Relaxed surfaces of V2C (P-3m1)

Miller indices refer to the conventional cell with roughly a = 2.9 Å, c = 4.5 Å. A slab's termination, or an adsorbate's site, needn't be the most stable one. Unless it was free, the lattice is the bulk crystal's, which may come from another functional.

A (01-11) slab (4 C and 8 V atoms), relaxed in RPBE:
12
Lattice="2.9065 0 0 -1.4533 5.2023 0 0 0 21.5257" pbc="T T F"
C 1.453 5.165 7.324
V 0 3.799 7.456
V 1.453 1.32 7.679
V 1.453 4.998 9.502
C 1.453 1.207 9.669
V 0 2.624 9.839
V 1.453 1.03 11.687
C 0 2.446 11.857
V 1.453 3.858 12.024
V 0 2.334 13.847
V 0 5.057 14.07
C 1.453 3.691 14.202

A (01-11) slab with S added as an adsorbate (8 C, 1 S and 16 V atoms), relaxed in RPBE with the first 12 atoms held:
25
Lattice="1.4533 5.2023 0 -5.813 0 0 0 0 21.5257" pbc="T T F"
C -4.36 5.165 6.074
C -1.453 5.165 6.074
V -2.907 3.799 6.206
V 0 3.799 6.206
V -4.36 1.32 6.429
V -1.453 1.32 6.429
V -4.36 4.998 8.252
V -1.453 4.998 8.252
C -4.36 1.207 8.419
C -1.453 1.207 8.419
V -2.907 2.624 8.589
V 0 2.624 8.589
V -4.369 1.032 10.44
V -1.446 1.036 10.439
C -2.903 2.456 10.597
C -0.002 2.457 10.605
V -4.357 3.872 10.761
V -1.45 3.871 10.783
V -2.89 2.302 12.558
V -0.007 2.338 12.618
C -4.343 3.636 12.829
C -1.455 3.677 12.928
V -2.907 5.023 12.965
V 0.02 5.021 12.95
S 0.012 0.959 14.454
